Relaxed crystal structures

ThSnBr6 (P-31c), relaxed in r2SCAN+rVV10:
{"group": "P-31c", "cell": {"a": 7.017, "c": 13.157}, "sites": [["Th", "2c", "1/3", "2/3", 0.25], ["Sn", "2b", 0, 0, 0], ["Br", "12i", -0.0086, 0.3437, 0.1266]]}

ThSnS4 (I41/a), relaxed in r2SCAN+rVV10:
{"group": "I4_1/a", "origin": 2, "cell": {"a": 6.421, "c": 13.97}, "sites": [["Th", "4b", 0, 0.25, 0.625], ["Sn", "4a", 0, 0.25, 0.125], ["S", "16f", 0.1816, -0.0145, 0.2157]]}

ThSnBr6 (P42/m), relaxed in r2SCAN+rVV10:
{"group": "P4_2/m", "cell": {"a": 6.886, "c": 10.477}, "sites": [["Th", "2f", 0.5, 0.5, 0.25], ["Sn", "2a", 0, 0, 0], ["Br", "4j", 0.3631, 0.2825, 0], ["Br", "8k", 0.1645, 0.7114, 0.177]]}

Th3Sn2O8 (I4/mmm), relaxed in r2SCAN+rVV10:
{"group": "I4/mmm", "cell": {"a": 3.932, "c": 26.121}, "sites": [["Th", "2a", 0, 0, 0], ["Th", "4e", 0, 0, 0.3927], ["Sn", "4e", 0, 0, 0.2027], ["O", "8g", 0, 0.5, 0.0537], ["O", "8g", 0, 0.5, 0.1609]]}

ThSnS3 (Pnma), relaxed in r2SCAN+rVV10:
{"group": "Pnma", "cell": {"a": 10.879, "b": 4.257, "c": 10.824}, "sites": [["Th", "4c", 0.9916, 0.25, 0.3198], ["Sn", "4c", 0.3296, 0.25, 0.5437], ["S", "4c", 0.0477, 0.25, 0.855], ["S", "4c", 0.8965, 0.25, 0.5629], ["S", "4c", 0.224, 0.25, 0.1977]]}

ThSnSe3 (Pnma), relaxed in r2SCAN+rVV10:
{"group": "Pnma", "cell": {"a": 11.396, "b": 4.363, "c": 11.316}, "sites": [["Th", "4c", 0.9913, 0.25, 0.3211], ["Sn", "4c", 0.3314, 0.25, 0.547], ["Se", "4c", 0.0516, 0.25, 0.8548], ["Se", "4c", 0.8902, 0.25, 0.561], ["Se", "4c", 0.225, 0.25, 0.2018]]}

ThSnBr6 (R-3), relaxed in r2SCAN+rVV10:
{"group": "R-3", "cell": {"a": 7.016, "c": 19.67}, "sites": [["Th", "3a", 0, 0, 0], ["Sn", "3b", 0, 0, 0.5], ["Br", "18f", 0.3431, 0.3219, 0.0825]]}

ThSnTe3 (Pnma), relaxed in r2SCAN+rVV10:
{"group": "Pnma", "cell": {"a": 12.277, "b": 4.566, "c": 12.177}, "sites": [["Th", "4c", 0.9883, 0.25, 0.3219], ["Sn", "4c", 0.3336, 0.25, 0.5481], ["Te", "4c", 0.055, 0.25, 0.8586], ["Te", "4c", 0.8843, 0.25, 0.5598], ["Te", "4c", 0.2239, 0.25, 0.2029]]}
